Relaxed point defects in Hf2CN4 (P-3m1)

Each is one defect in a periodic cell, named by the atoms that it adds and removes. Nearby atoms may have rearranged, and its site needn't be the most stable one. Unless it was free, the lattice is the bulk crystal's, which may come from another functional.

C in place of one N atom (C10Hf18N35, charge +1), loosely relaxed in r2SCAN:
63
Lattice="5.272 -3.0438 -8.0402 0 6.0876 -8.0402 5.272 3.0438 8.0402" pbc="T T T"
C 5.96 3.435 -14.808
N 5.214 0.98 -12.893
N 3.479 4.033 -12.896
Hf 5.255 1.001 -10.739
Hf 3.508 4.053 -10.743
Hf 6.977 4.033 -10.445
N 5.243 3.038 -9.211
C 7.047 0.202 -8.125
C 3.721 6.03 -8.13
C 5.234 3.031 -7.978
C 8.75 3.053 -7.966
C 7.039 6.052 -7.965
N 7.113 0.318 -6.914
N 3.862 6.058 -6.921
N 3.488 -0.001 -6.778
N 1.735 3.022 -6.78
N 5.237 3.03 -6.755
N 8.77 3.067 -6.74
N 7.065 6.075 -6.741
Hf 5.137 -0.971 -5.377
Hf 1.709 4.914 -5.365
Hf 3.498 2.024 -5.321
Hf 7.021 2.005 -5.319
Hf 8.715 5.031 -5.263
Hf 5.254 5.074 -5.316
N 1.738 1.001 -4.851
N 5.251 1.025 -4.85
N 3.508 4.054 -4.857
N 8.766 0.954 -4.846
N 6.982 4.032 -4.811
N 5.223 7.119 -4.841
N 5.367 -1.103 -3.251
N 3.51 2.028 -3.156
N 1.714 5.192 -3.243
N 7.025 1.997 -3.125
N 5.236 5.083 -3.127
N 8.757 5.055 -3.126
Hf 8.746 0.947 -2.71
Hf 1.744 1.012 -2.701
Hf 5.262 0.975 -2.718
Hf 3.461 4.077 -2.72
Hf 5.208 7.106 -2.703
Hf 6.988 4.042 -2.649
N 3.586 -0.064 -1.321
N 1.727 3.123 -1.316
N 7.011 -0.072 -1.156
N 5.264 3.039 -1.208
N 8.772 3.042 -1.198
N 3.446 6.088 -1.156
N 7.005 6.073 -1.2
C 0.445 0.236 -0.017
C 5.233 3.024 0.017
C 8.772 3.038 0.027
C 7.005 6.076 0.025
N 5.203 3.009 1.253
N 1.584 0.904 2.309
Hf 3.501 2.003 2.577
Hf 6.987 2.014 2.731
Hf 5.239 5.024 2.731
N 3.327 1.907 4.769
N 7.002 2.006 4.885
N 5.227 5.041 4.888
N 5.273 3.013 6.893

C in place of one N atom (C10Hf18N35, charge +3), loosely relaxed in r2SCAN:
63
Lattice="5.272 -3.0438 -8.0402 0 6.0876 -8.0402 5.272 3.0438 8.0402" pbc="T T T"
N 5.288 3.046 -14.886
N 5.274 0.976 -12.894
N 3.954 4.17 -12.666
N 6.58 4.18 -12.656
C 5.266 4.546 -11.915
Hf 5.268 0.954 -10.748
Hf 3.505 3.942 -10.54
Hf 7.036 3.948 -10.539
N 5.277 3.161 -9.227
C 1.773 3.002 -8.001
C 8.769 3.025 -8.002
C 5.263 3.147 -7.992
N 3.421 -0.012 -6.871
N 7.121 0.003 -6.873
N 1.75 3.007 -6.772
N 8.785 3.037 -6.773
N 5.249 3.123 -6.771
N 3.25 6.238 -6.804
N 7.297 6.241 -6.811
Hf 5.273 -0.751 -5.845
Hf 3.484 2.081 -5.354
Hf 7.067 2.077 -5.346
Hf 1.691 5.1 -5.298
Hf 5.267 5.081 -5.28
Hf 8.853 5.088 -5.306
N 1.77 0.974 -4.856
N 8.782 0.981 -4.858
N 5.273 1.057 -4.947
N 3.472 4.103 -4.863
N 7.057 4.103 -4.869
N 5.273 7.143 -4.904
N 3.54 1.997 -3.192
N 7.006 2 -3.187
N 5.268 5.079 -3.163
N 1.754 5.049 -3.141
N 8.786 5.044 -3.141
Hf 5.271 0.986 -2.786
Hf 1.764 0.961 -2.722
Hf 8.781 0.969 -2.719
Hf 3.527 4.036 -2.683
Hf 7.008 4.039 -2.688
Hf 5.268 7.102 -2.708
N 1.798 3.003 -1.287
N 8.767 2.988 -1.285
N 3.662 -0.109 -1.192
N 6.883 -0.117 -1.198
N 5.267 3.015 -1.241
N 7.071 6.042 -1.193
N 3.478 6.059 -1.194
C 1.835 3.023 -0.068
C 8.718 3.01 -0.066
C 3.462 0.027 0.024
C 7.084 0.024 0.018
C 5.266 3.041 -0.005
C 5.275 9.069 -0.037
N 5.266 3.074 1.226
Hf 3.457 2.031 2.736
Hf 7.104 2.024 2.742
Hf 5.281 5.011 2.68
N 3.452 1.946 4.857
N 7.096 1.94 4.867
N 5.279 5.012 4.862
N 5.262 2.953 6.773

C in place of one N atom (C10Hf18N35, atomic moments summing to 0.7 μB), loosely relaxed in r2SCAN:
63
Lattice="5.272 -3.0438 -8.0402 0 6.0876 -8.0402 5.272 3.0438 8.0402" pbc="T T T"
C 5.37 3.001 -14.85
N 5.265 0.997 -12.894
N 3.5 4.065 -12.883
N 7.04 4.07 -12.91
Hf 5.27 1.014 -10.731
Hf 3.504 4.064 -10.729
Hf 7.024 4.057 -10.724
N 5.266 3.046 -9.267
C 5.275 3.042 -8.036
C 7.03 6.088 -8.031
N 3.507 -0.004 -6.802
N 7.058 -0.002 -6.814
N 1.76 3.013 -6.809
N 5.284 3.039 -6.807
N 8.804 3.032 -6.807
N 3.555 6.109 -6.815
N 7.034 6.1 -6.801
Hf 1.734 5.077 -5.351
Hf 5.264 -1.036 -5.328
Hf 3.525 2.029 -5.344
Hf 7.032 2.026 -5.333
Hf 5.274 5.064 -5.341
Hf 8.801 5.082 -5.324
N 1.763 1.018 -4.867
N 5.274 1.006 -4.868
N 8.787 1.011 -4.869
N 3.51 4.061 -4.877
N 7.036 4.061 -4.867
N 5.269 7.1 -4.865
N 5.272 -1.018 -3.163
N 3.519 2.029 -3.179
N 7.03 2.027 -3.17
N 1.754 5.074 -3.164
N 5.273 5.071 -3.176
N 8.787 5.072 -3.159
Hf 1.762 1.019 -2.717
Hf 5.273 1.02 -2.705
Hf 8.791 1.014 -2.7
Hf 3.511 4.062 -2.715
Hf 7.024 4.058 -2.703
Hf 5.27 7.101 -2.714
N 3.494 -0.005 -1.233
N 7.023 -0.012 -1.221
N 1.743 3.032 -1.234
N 5.266 3.043 -1.229
N 8.789 3.039 -1.222
N 3.511 6.1 -1.227
N 7.02 6.1 -1.229
C 3.523 0.009 -0.003
C 1.765 3.037 -0.003
C 5.274 3.042 0
C 8.785 3.037 0.008
C 3.522 6.087 0.004
C 7.024 6.08 0.002
N 5.281 3.041 1.231
Hf 3.523 2.028 2.686
Hf 7.029 2.028 2.704
Hf 5.274 5.064 2.697
N 3.508 2.021 4.872
N 7.022 2.033 4.872
N 5.277 5.072 4.869
N 5.17 3.083 6.744
C 5.269 3.047 7.983

C in place of one N atom (C10Hf18N35, charge +2, atomic moments summing to 0.7 μB), loosely relaxed in r2SCAN:
63
Lattice="5.272 -3.0438 -8.0402 0 6.0876 -8.0402 5.272 3.0438 8.0402" pbc="T T T"
N 5.255 1.029 -12.949
N 3.474 4.022 -12.927
Hf 5.289 1.032 -10.753
Hf 3.506 4.047 -10.746
Hf 6.98 4.041 -10.431
N 5.26 3.007 -9.226
C 7.08 0.207 -8.09
C 3.659 5.964 -8.091
C 1.786 3.022 -8.014
C 5.251 3.002 -7.991
C 8.756 3.07 -7.966
C 7.003 6.049 -7.963
C 5.983 -2.457 -6.904
N 7.161 0.263 -6.87
N 3.725 5.947 -6.869
N 3.487 0.032 -6.769
N 1.781 3.023 -6.775
N 5.255 3.008 -6.768
N 8.766 3.073 -6.74
N 7.022 6.061 -6.738
N 6.737 -2.194 -5.802
Hf 5.093 -0.917 -5.373
Hf 1.811 4.884 -5.38
Hf 3.512 2.007 -5.323
Hf 7.025 2.016 -5.318
Hf 5.261 5.069 -5.313
Hf 8.694 5.012 -5.248
N 5.2 7.128 -4.863
N 1.739 1.003 -4.846
N 5.262 1.038 -4.831
N 8.792 0.979 -4.84
N 3.547 4.011 -4.823
N 6.974 4.027 -4.798
N 5.365 -1.111 -3.257
N 1.761 5.209 -3.276
N 3.515 2.015 -3.13
N 7.031 1.995 -3.122
N 8.773 5.045 -3.136
N 5.253 5.097 -3.123
Hf 1.765 1.012 -2.726
Hf 5.271 0.971 -2.691
Hf 8.752 0.97 -2.704
Hf 3.495 4.071 -2.69
Hf 5.18 7.108 -2.722
Hf 6.997 4.039 -2.636
N 3.591 -0.094 -1.285
N 1.746 3.188 -1.281
N 6.985 -0.064 -1.155
N 8.757 3.019 -1.19
N 5.262 3.053 -1.198
N 3.461 6.119 -1.158
N 7.059 6.056 -1.196
C 0.348 0.174 -0.048
C 5.237 3.037 0.027
C 8.766 3.043 0.033
N 5.215 3.02 1.263
Hf 3.498 2.048 2.6
Hf 6.977 2.016 2.723
Hf 5.257 5.052 2.724
N 3.297 1.926 4.739
N 6.991 2 4.888
N 5.253 5.069 4.902
N 5.14 2.947 6.882
